Relaxed surfaces of LiTa3TiN5 (C2)

Miller indices refer to the conventional cell with roughly a = 5.2 Å, b = 15.0 Å, c = 10.3 Å, beta = 89.7°. A slab's termination, or an adsorbate's site, needn't be the most stable one. Unless it was free, the lattice is the bulk crystal's, which may come from another functional.

A (100) slab (16 Li, 80 N, 48 Ta and 16 Ti atoms), relaxed in r2SCAN:
160
Lattice="10.3078 0 0 0 14.9662 0 0 0 26.1954" pbc="T T F"
Ta 7.662 2.987 7.667
Ta 7.75 5.976 7.725
Ta 7.746 8.992 7.733
Ta 7.694 11.98 7.68
Ta 7.689 14.958 7.772
N 6.35 1.514 8.34
N 6.316 4.475 8.305
N 6.354 7.496 8.309
N 8.981 7.477 8.312
N 6.334 10.481 8.308
N 6.361 13.442 8.341
N 9.012 1.537 8.372
N 9.03 4.432 8.364
N 9.02 10.528 8.36
N 9.014 13.43 8.383
Li 5.048 -0.001 9.09
Li 0.038 6.155 9.234
Li 0.058 8.848 9.18
Ti 5.198 2.941 9.317
Ti 5.233 11.962 9.297
Li 10.256 14.922 9.334
Ta 10.234 2.945 9.409
Ta 5.228 6.036 9.356
Ti 5.242 8.964 9.356
Ti 10.249 12.05 9.391
N 1.238 1.554 9.988
N 3.914 4.482 9.985
N 1.363 7.487 10.05
N 3.967 7.49 10
N 3.937 10.478 10.013
N 1.241 13.396 9.994
N 3.95 1.558 10.113
N 1.146 4.455 10.12
Ta 7.699 4.492 10.123
N 1.153 10.523 10.118
Ta 7.702 10.475 10.12
N 3.953 13.404 10.104
Ta 7.674 1.442 10.165
Ta 7.751 7.492 10.173
Ta 7.707 13.504 10.163
Ta 2.502 6.013 10.8
Ta 2.533 8.951 10.789
Ta 2.494 14.964 10.778
Ta 2.547 2.993 10.877
Ta 2.528 11.981 10.857
N 6.341 0.01 11.004
N 8.91 0 11.046
N 6.331 3.005 10.956
N 9.031 2.989 10.968
N 6.355 5.98 10.988
N 8.994 5.961 11.034
N 6.359 8.995 10.979
N 9.002 8.992 11.031
N 6.341 11.946 10.96
N 9.041 11.972 10.961
Li 0.005 7.462 11.731
Li 10.285 1.274 11.817
Ti 5.127 1.469 11.792
Ti 5.01 4.506 11.82
Ti 10.285 4.673 11.846
Li 5.095 7.514 11.825
Ti 5.023 10.394 11.829
Ta 10.283 10.36 11.838
Ta 5.126 13.535 11.802
Li 10.286 13.665 11.802
N 1.36 14.965 12.522
N 3.898 0.007 12.592
N 1.203 3.017 12.636
N 1.235 5.96 12.585
N 3.864 5.985 12.605
N 1.235 8.999 12.596
N 3.866 8.984 12.621
N 1.198 11.955 12.649
N 3.898 11.959 12.648
N 3.89 2.99 12.653
Ta 7.676 2.998 12.702
Ta 7.691 11.97 12.71
Ta 7.714 0.004 12.784
Ta 7.7 5.998 12.764
Ta 7.673 8.957 12.767
Ta 2.545 1.474 13.429
Ta 2.504 7.487 13.411
Ta 2.518 13.481 13.431
Ta 2.527 4.487 13.485
N 6.32 4.475 13.547
N 9.021 4.471 13.547
Ta 2.542 10.481 13.493
N 6.328 10.473 13.542
N 6.352 1.501 13.575
N 8.984 1.516 13.599
N 6.321 7.49 13.604
N 9.015 10.5 13.56
N 8.984 13.443 13.61
N 6.354 13.468 13.591
N 8.858 7.481 13.674
Ti 10.241 12.156 14.349
Li 5.124 0.031 14.371
Ti 5.196 2.911 14.366
Ta 10.244 2.877 14.358
Ta 5.092 6.052 14.393
Li 10.24 6.182 14.394
Li 10.241 8.757 14.378
Ti 5.091 8.952 14.404
Ti 5.209 11.989 14.376
Li 10.213 14.945 14.464
N 1.308 7.483 15.15
N 1.217 1.509 15.165
N 3.859 1.512 15.216
N 1.177 4.489 15.234
N 3.877 4.463 15.235
N 3.878 7.493 15.191
N 1.187 10.472 15.227
N 3.887 10.488 15.24
N 1.225 13.444 15.162
N 3.863 13.463 15.208
Ta 7.691 4.497 15.339
Ta 7.671 10.476 15.318
Ta 7.685 1.468 15.406
Ta 7.724 7.481 15.418
Ta 7.716 13.496 15.395
Ta 2.467 0.009 16.022
Ta 2.511 6.021 16.032
Ta 2.544 8.926 16.031
N 8.855 0.004 16.146
Ta 2.516 2.992 16.075
N 9.065 3.04 16.077
N 6.265 5.921 16.092
N 6.268 9.041 16.082
N 9.072 11.938 16.076
Ta 2.519 11.975 16.072
N 6.251 0.007 16.195
N 6.281 2.995 16.183
N 8.977 5.913 16.201
N 8.981 9.037 16.207
N 6.305 11.965 16.211
Ti 4.976 1.481 16.84
Ti 10.277 4.567 16.805
Ta 10.292 10.428 16.786
Ta 4.991 13.519 16.839
Ti 4.985 4.479 16.898
Li 10.27 7.439 16.862
Ti 5.02 10.424 16.879
Li 10.16 1.365 17.015
Li 10.181 13.638 16.961
Li 5.171 7.483 17.105
N 1.198 3.045 17.835
N 1.205 5.947 17.813
N 1.206 9.02 17.823
N 1.188 11.915 17.831
N 3.864 0.013 17.886
N 3.884 2.998 17.887
N 3.857 5.959 17.855
N 3.868 8.997 17.855
N 3.903 11.958 17.89
N 1.237 14.96 17.883
Ta 2.529 7.475 18.423
Ta 2.472 1.509 18.463
Ta 2.525 4.497 18.515
Ta 2.557 10.47 18.528
Ta 2.468 13.459 18.471

A (150) slab (16 Li, 80 N, 48 Ta and 16 Ti atoms), relaxed in r2SCAN with the first 80 atoms held:
160
Lattice="10.3078 0 0 -0.064 14.954 0 0 0 26.1842" pbc="T T F"
N 1.261 1.495 10.884
N 3.929 1.512 10.919
N 1.228 4.523 10.922
N 3.945 4.508 10.933
Ta 7.699 4.456 10.904
Ta 7.694 7.458 10.913
N 1.223 10.423 10.948
N 3.89 10.457 10.932
Ta 7.7 10.487 10.917
N 1.318 13.441 10.914
N 3.898 13.443 10.907
Ta 7.701 13.485 10.935
Ta 7.712 1.497 10.96
N 1.206 7.497 10.962
N 3.928 7.481 10.95
Ti -0.038 9.054 11.648
Li -0.051 12.064 11.615
Ta 5.103 11.989 11.744
Li 5.154 0.008 11.774
Ti 5.141 2.986 11.797
Ti 5.116 8.992 11.755
Li -0.064 14.942 11.809
Ta -0.026 5.935 11.87
Ti 5.128 5.92 11.896
Li -0.013 2.887 11.969
Ta 2.543 1.473 12.636
N 6.353 4.483 12.636
N 9.022 4.522 12.633
N 6.312 7.459 12.638
N 9.029 7.461 12.62
Ta 2.506 13.456 12.633
N 6.346 1.519 12.658
N 8.926 1.514 12.664
Ta 2.57 4.455 12.67
Ta 2.557 7.51 12.669
N 6.303 10.444 12.663
N 9.025 10.426 12.655
Ta 2.537 10.487 12.664
N 6.316 13.458 12.666
N 8.983 13.461 12.704
Ta 7.738 0.016 13.508
N 1.356 2.97 13.506
N 3.936 2.973 13.498
Ta 7.739 3.014 13.527
N 1.235 5.979 13.475
N 3.904 5.996 13.511
Ta 7.674 8.94 13.495
N 1.202 9.007 13.513
N 3.92 8.992 13.525
Ta 7.668 11.942 13.505
N 3.903 11.965 13.542
N 1.197 14.907 13.54
N 3.864 14.941 13.524
Ta 7.687 5.98 13.551
N 1.18 11.98 13.553
Li 10.295 1.593 14.207
Ti 10.244 13.538 14.24
Ta 5.141 1.519 14.336
Ti 5.09 13.476 14.346
Li 5.128 4.492 14.366
Li 10.282 4.472 14.401
Ti 5.116 7.47 14.388
Ti 5.103 10.403 14.488
Ta 10.257 10.419 14.461
Li 10.269 7.371 14.56
Ta 2.544 2.986 15.225
Ta 2.517 5.957 15.228
N 6.321 6.003 15.249
N 6.327 8.967 15.228
N 8.996 9.005 15.224
N 6.286 11.943 15.23
N 9.003 11.945 15.211
N 9 14.91 15.246
Ta 2.576 0.017 15.255
N 6.354 2.987 15.258
N 9.021 2.99 15.295
N 8.901 5.997 15.255
Ta 2.545 8.939 15.261
Ta 2.532 11.994 15.26
N 6.277 14.928 15.254
Ta 2.602 4.463 7.645
Ta 2.641 1.535 7.653
Ta 2.525 7.418 7.652
Ta 2.527 10.476 7.687
Ta 2.528 13.487 7.679
N 1.321 8.931 8.185
N 1.284 11.965 8.177
N 3.984 0.016 8.288
N 1.242 0.089 8.33
N 1.208 2.988 8.323
N 3.988 2.988 8.335
N 1.224 5.903 8.342
N 3.975 5.957 8.265
N 3.923 8.894 8.264
N 3.877 12.028 8.261
Li 10.222 7.574 9.128
Li 5.19 10.535 9.071
Li 10.137 10.602 9.198
Ti 5.09 1.432 9.346
Ti 5.094 4.442 9.296
Ti 0.051 4.485 9.327
Ta 5.077 7.484 9.301
Li 10.189 13.329 9.33
Ti 5.043 13.534 9.29
Ta 0 1.423 9.408
N 6.368 0.004 10.015
N 9.067 2.977 10.015
N 6.333 5.959 10.036
N 9.059 0.076 10.081
Ta 2.582 3.028 10.087
N 6.325 2.971 10.06
N 9.078 5.903 10.118
Ta 2.562 6.014 10.079
N 6.328 8.927 10.085
Ta 2.544 8.987 10.082
Ta 2.506 11.923 10.096
N 6.255 12.054 10.119
Ta 2.528 14.919 10.083
N 9 8.955 10.22
N 8.834 11.979 10.159
N 3.965 7.399 16.04
N 1.386 7.452 16.016
N 1.23 10.485 15.972
N 1.209 1.497 16.15
N 3.954 1.501 16.127
Ta 7.706 1.473 16.09
N 1.226 4.389 16.076
Ta 7.718 4.496 16.087
Ta 7.71 7.523 16.07
N 3.899 10.524 16.066
Ta 7.645 10.454 16.092
Ta 7.648 13.408 16.083
N 1.141 13.531 16.063
N 3.888 13.47 16.132
N 3.91 4.485 16.165
Ti 10.28 3.116 16.744
Ta 10.264 0.014 16.807
Ta 5.179 5.958 16.845
Li 0.044 6.055 16.826
Ti 5.213 3.032 16.868
Ti 5.129 11.957 16.876
Ti 5.121 14.939 16.9
Li 0.091 8.805 17.008
Li 5.041 8.993 17.066
Li -0.019 11.853 17.06
N 9.038 4.397 17.827
N 8.998 13.534 17.841
N 6.297 1.487 17.85
N 9.069 1.484 17.853
N 6.303 4.473 17.919
N 6.33 7.409 17.906
N 6.304 10.541 17.896
N 6.246 13.463 17.872
N 8.932 7.478 17.994
N 8.899 10.504 17.986
Ta 7.651 0.008 18.529
Ta 7.658 2.943 18.52
Ta 7.74 5.942 18.493
Ta 7.69 8.993 18.483
Ta 7.647 12.009 18.511

A (152) slab (20 Li, 100 N, 60 Ta and 20 Ti atoms), relaxed in r2SCAN with the first 73 atoms held:
200
Lattice="13.0084 0 0 6.0757 13.2501 0 0 0 26.8148" pbc="T T F"
Li 9.639 11.616 11.249
N 9.879 1.753 11.324
N 8.461 4.415 11.326
N 7.094 7.044 11.297
N 5.692 9.67 11.312
N 17.33 12.322 11.332
Ta 11.983 1.137 11.468
Ta 10.596 3.829 11.462
Ta 9.225 6.495 11.472
Ta 7.827 9.112 11.512
Ta 6.433 11.723 11.462
N 3.73 1.938 12.028
N 11.299 12.572 12.006
N 2.326 4.62 12.071
N 13.965 7.259 12.111
N 12.626 9.862 12.085
N 13.721 2.043 12.392
N 12.368 4.681 12.419
N 8.141 12.684 12.412
N 10.957 7.368 12.476
N 9.462 9.98 12.488
Ta 6.844 0.182 13.007
Ta 5.456 2.809 13.016
Ta 4.119 5.475 13.029
Ta 15.711 8.182 13.028
Ta 14.323 10.815 13.026
N 7.593 2.243 13.189
N 6.215 4.892 13.157
N 4.803 7.565 13.177
N 16.451 10.234 13.177
N 15.076 12.87 13.194
Ti 12.534 8.274 13.28
Li 11.126 10.934 13.251
Li 3.792 0.275 13.424
Ti 9.567 1.617 13.376
Ta 8.174 4.27 13.366
Li 6.807 6.911 13.393
Ti 5.436 9.554 13.413
Ta 14.068 5.557 13.478
Ti 17.124 12.174 13.502
N 11.574 0.93 13.63
Li 2.512 2.877 13.567
N 10.203 3.582 13.65
N 8.828 6.264 13.642
N 7.41 8.925 13.643
N 6.043 11.555 13.615
Ta 0.701 0.372 13.83
Ta 12.314 2.983 13.78
Ta 10.932 5.648 13.785
Ta 9.545 8.339 13.78
Ta 8.173 11.006 13.79
N 4.172 3.833 14.324
N 15.688 6.448 14.346
N 5.499 1.122 14.403
N 14.283 9.131 14.388
N 12.913 11.77 14.428
N 14.022 3.944 14.73
N 12.67 6.554 14.709
N 11.317 9.192 14.736
N 2.335 1.241 14.806
N 9.906 11.879 14.793
Ta 7.196 2.076 15.344
Ta 5.792 4.693 15.325
Ta 4.405 7.32 15.334
Ta 16.076 9.985 15.346
Ta 14.66 12.692 15.345
N 9.324 1.495 15.494
N 7.949 4.131 15.511
N 6.542 6.754 15.507
N 5.164 9.402 15.475
N 16.76 12.075 15.495
Li 3.999 2.195 15.568
Ti 11.483 12.785 15.598
N 2.018 0.964 7.418
N 9.309 11.494 7.651
N 11.521 1.017 7.956
N 7.584 8.909 7.954
N 6.198 11.638 7.96
Li 13.285 1.765 8.325
Ta 3.35 1.859 8.438
N 14.441 9.13 8.425
Ti 7.828 12.622 8.36
N 5.488 1.184 8.459
N 4.191 3.881 8.5
N 15.823 6.474 8.477
Ta 13.787 7.096 8.463
Ta 12.488 9.721 8.511
N 12.897 11.815 8.453
Ta 10.902 12.392 8.514
Ta 2.143 4.517 8.566
Li 15.008 11.205 8.585
N 8.141 2.538 8.837
N 6.753 5.196 8.838
Ta 9.056 9.912 8.807
Ti 7.516 0.588 8.869
Ti 6.127 3.15 8.886
Ti 4.85 5.804 8.898
Ta 16.343 8.479 8.875
Li 11.819 4.572 9.011
N 5.335 7.823 8.972
N 17.029 10.454 8.996
Ta 17.783 12.609 9.005
Li 10.593 7.144 9.104
Ta 7.434 7.296 9.135
Ta 6.094 9.931 9.067
N 15.499 13.167 9.051
Ta 10.296 1.892 9.152
Ta 8.702 4.511 9.304
N 12.337 8.038 9.599
N 3.374 0.119 9.749
N 13.642 5.365 9.704
N 10.918 10.628 9.655
N 2.004 2.768 9.787
N 0.41 0.162 10.078
N 11.989 2.858 10.116
N 10.466 5.465 10.104
N 9.156 8.145 10.089
N 7.836 10.764 10.09
Ta 5.167 0.972 10.704
Ta 3.762 3.669 10.745
Ta 15.366 6.317 10.727
Ta 14.001 8.944 10.73
Ta 12.604 11.562 10.714
N 7.269 0.398 10.827
N 5.851 3.061 10.846
N 4.488 5.729 10.863
N 16.124 8.366 10.864
N 14.717 10.979 10.88
Ti 13.584 3.694 10.976
Ti 6.55 5.075 11.021
Li 12.185 6.416 10.964
Ti 16.71 10.409 11.04
Ta 15.334 12.989 11.041
Ta 2.089 1.027 11.115
Li 7.848 2.388 11.106
Li 10.857 9.065 11.113
Ti 5.222 7.706 11.16
Ti 11.271 0.834 15.742
Ti 8.466 6.077 15.712
Li 5.765 11.421 15.663
Ti 9.986 3.4 15.837
Li 2.802 4.743 15.759
Ta 7.078 8.736 15.798
Ta 13.024 10.105 15.789
N 11.929 2.812 15.919
Li 14.459 7.389 15.861
N 0.28 0.17 15.975
N 10.521 5.439 15.956
N 9.164 8.08 15.961
N 7.784 10.769 15.968
Ta 14.03 2.257 16.085
Ta 12.612 4.861 16.101
Ta 11.272 7.475 16.075
Ta 9.876 10.156 16.072
Ta 8.496 12.841 16.109
N 7.157 0.412 16.731
N 5.826 3.045 16.736
N 4.49 5.667 16.734
N 16.182 8.347 16.705
N 14.648 10.951 16.706
N 4.196 0.432 17.048
N 11.613 11.049 17.025
N 13.011 8.438 17.105
N 2.702 3.196 17.188
N 14.318 5.77 17.239
Ta 4.937 9.298 17.523
Ta 16.352 11.923 17.642
N 11.13 0.663 17.745
Ta 7.556 3.897 17.745
Ta 6.195 6.506 17.692
Li 16.064 6.67 17.707
Ta 8.923 1.207 17.779
N 9.631 3.366 17.787
N 8.307 5.979 17.833
Li 14.85 9.228 17.823
Ta 0.034 0.013 17.917
Ti 8.8 7.961 17.941
Ti 4.625 3.933 17.973
Ti 10.297 5.336 17.952
N 6.886 8.599 18.05
Ti 7.521 10.625 17.955
N 5.486 11.281 18.005
Li 11.584 2.67 18.186
Ta 5.843 1.204 18.342
Ta 2.777 1.476 18.273
Ta 14.128 4.094 18.299
Ta 12.829 6.71 18.343
N 10.812 7.307 18.306
Ta 11.472 9.268 18.258
N 9.445 9.927 18.321
N 13.723 1.98 18.377
N 12.192 4.7 18.366
Ta 10.284 11.933 18.367
Li 13.401 12.018 18.398
N 8.164 12.641 18.375
N 6.059 4.885 18.826
N 15.14 12.797 18.847
N 7.486 2.188 18.858
N 4.376 2.341 19.107
N 11.654 12.849 19.368

A (101) slab (20 Li, 100 N, 60 Ta and 20 Ti atoms), relaxed in r2SCAN:
200
Lattice="11.5128 0 0 0 14.9662 0 0 0 26.7577" pbc="T T F"
N 9.014 0.04 7.59
N 6.258 1.507 7.908
N 6.231 4.51 7.886
N 6.241 10.444 7.88
N 6.257 13.444 7.855
N 4.506 7.483 8.283
N 0.787 7.474 8.363
N 0.766 1.557 8.495
Ta 10.745 3.05 8.526
N 0.835 4.454 8.481
Ta 10.924 5.968 8.519
Li 2.353 9.008 8.468
Ta 11.005 8.985 8.516
N 0.818 10.507 8.467
Ta 10.744 11.931 8.517
N 0.778 13.401 8.526
Ta 8.038 13.583 8.517
Ta 10.827 14.933 8.527
Ti 7.979 1.451 8.551
Li 2.312 5.998 8.575
Ti 7.894 4.451 8.687
Ti 7.886 10.524 8.717
Li 8.139 7.501 8.785
Li 2.358 14.925 8.811
N 3.774 1.57 8.876
Ta 2.34 2.92 8.921
Ti 2.341 12.082 8.899
N 3.773 13.371 8.87
N 3.781 4.44 9.046
Ta 5.321 9.07 9.049
N 3.794 10.518 9.04
Ta 5.315 14.96 9.022
Ta 5.395 2.943 9.076
Ta 5.308 5.893 9.055
Ta 5.36 12.022 9.055
N 9.979 1.528 9.745
N 9.925 4.488 9.738
N 9.993 7.495 9.686
N 9.928 10.439 9.72
N 9.97 13.469 9.774
N 7.355 5.978 9.948
N 7.369 14.955 9.941
N 7.37 3.003 10.013
N 7.361 8.995 9.969
N 7.366 11.962 10.015
Ta 0.416 1.443 10.735
Ta 0.4 4.509 10.716
Ta 0.496 7.491 10.743
Ta 0.395 10.459 10.71
Ta 0.443 13.498 10.722
N 1.981 11.959 10.844
N 1.979 2.995 10.853
N 1.996 5.973 10.918
N 1.996 8.984 10.919
N 1.895 14.962 10.948
Li 9.177 0.024 11.034
Ti 9.174 2.928 10.968
Ta 9.205 6.007 11.003
Ti 9.202 8.994 11.01
Ti 9.209 11.994 10.959
Li 3.501 1.278 11.064
Ti 3.507 4.659 11.103
Ta 3.49 10.376 11.111
Li 3.496 13.658 11.058
N 5.071 14.963 11.087
N 4.965 5.962 11.178
N 4.966 8.996 11.191
N 4.972 3.014 11.285
Li 3.471 7.462 11.294
N 4.969 11.948 11.286
Ta 6.542 1.469 11.381
Ta 6.553 4.493 11.446
Ta 6.498 7.487 11.369
Ta 6.525 13.477 11.386
Ta 6.567 10.471 11.451
N 11.094 0.007 12.109
N 11.063 2.997 12.061
N 11.097 5.994 12.069
N 11.095 8.973 12.063
N 11.068 11.953 12.07
N 8.498 7.489 12.306
N 8.517 1.525 12.374
N 8.532 4.479 12.381
N 8.543 10.477 12.373
N 8.514 13.445 12.362
Ta 1.595 0.001 13.046
Ta 1.535 2.987 13.004
Ta 1.575 6.009 13.037
Ta 1.549 11.977 13.011
Ta 1.555 8.946 13.06
N 3.12 1.519 13.224
N 3.123 4.472 13.163
N 3.12 10.492 13.185
N 3.121 13.435 13.235
N 3.039 7.479 13.306
Ti 10.37 1.52 13.379
Ta 4.613 2.88 13.379
Ti 10.37 4.527 13.379
Li 4.613 6.17 13.379
Li 10.37 7.492 13.379
Li 4.613 8.78 13.379
Ti 10.37 10.351 13.379
Ti 4.613 12.154 13.379
Ta 10.37 13.505 13.379
Li 4.613 14.938 13.379
N 6.107 1.519 13.534
N 6.188 7.479 13.452
N 6.106 13.435 13.523
N 6.104 4.472 13.595
N 6.107 10.492 13.573
Ta 7.632 0.001 13.711
Ta 7.652 6.009 13.721
Ta 7.672 8.946 13.698
Ta 7.678 11.977 13.747
Ta 7.692 2.987 13.754
N 0.71 1.525 14.383
N 0.695 4.479 14.376
N 0.684 10.477 14.385
N 0.713 13.445 14.395
N 0.729 7.489 14.452
N 9.646 0.007 14.649
N 9.677 2.997 14.697
N 9.642 5.994 14.689
N 9.645 8.973 14.695
N 9.672 11.953 14.688
Ta 2.674 4.493 15.312
Ta 2.66 10.471 15.306
Ta 2.685 1.469 15.377
Ta 2.729 7.487 15.389
Ta 2.702 13.477 15.371
N 4.255 3.014 15.472
Li 5.756 7.462 15.463
N 4.258 11.948 15.471
N 4.262 5.962 15.58
N 4.261 8.996 15.566
Ta 5.737 10.376 15.647
Li 0.05 0.024 15.724
Li 5.726 1.278 15.694
Ti 5.72 4.659 15.654
Ti 0.025 8.994 15.748
Li 5.731 13.658 15.7
N 4.156 14.963 15.67
Ti 0.053 2.928 15.789
Ta 0.022 6.007 15.755
N 7.231 5.973 15.84
N 7.231 8.984 15.839
Ti 0.018 11.994 15.799
N 7.332 14.962 15.81
N 7.248 2.995 15.905
N 7.246 11.959 15.913
Ta 8.811 1.443 16.022
Ta 8.827 4.509 16.041
Ta 8.731 7.491 16.015
Ta 8.832 10.459 16.048
Ta 8.784 13.498 16.036
N 1.857 3.003 16.745
N 1.86 11.962 16.743
N 1.872 5.978 16.81
N 1.866 8.995 16.789
N 1.858 14.955 16.816
N 10.761 1.528 17.013
N 10.814 4.488 17.02
N 10.811 10.439 17.037
N 10.769 13.469 16.983
N 10.746 7.495 17.071
Ta 3.832 2.943 17.682
N 5.446 4.44 17.712
Ta 3.919 5.893 17.702
Ta 3.906 9.07 17.709
N 5.433 10.518 17.717
Ta 3.867 12.022 17.703
Ta 3.912 14.96 17.736
Ta 6.887 2.92 17.837
N 5.453 1.57 17.882
Ti 6.886 12.082 17.859
N 5.454 13.371 17.888
Li 6.869 14.925 17.946
Li 1.088 7.501 17.973
Ti 1.341 10.524 18.041
Ti 1.333 4.451 18.071
Ti 1.248 1.451 18.207
Ta 9.995 3.05 18.232
Li 6.915 5.998 18.183
Ta 9.816 5.968 18.239
Ta 9.735 8.985 18.242
Ta 9.996 11.931 18.241
N 8.449 13.401 18.232
Ta 1.189 13.583 18.24
Ta 9.913 14.933 18.231
N 8.461 1.557 18.263
N 8.392 4.454 18.277
Li 6.874 9.008 18.289
N 8.409 10.507 18.291
N 8.44 7.474 18.394
N 4.721 7.483 18.475
N 2.969 1.507 18.85
N 2.996 4.51 18.871
N 2.986 10.444 18.877
N 2.97 13.444 18.902
N 0.213 0.04 19.168
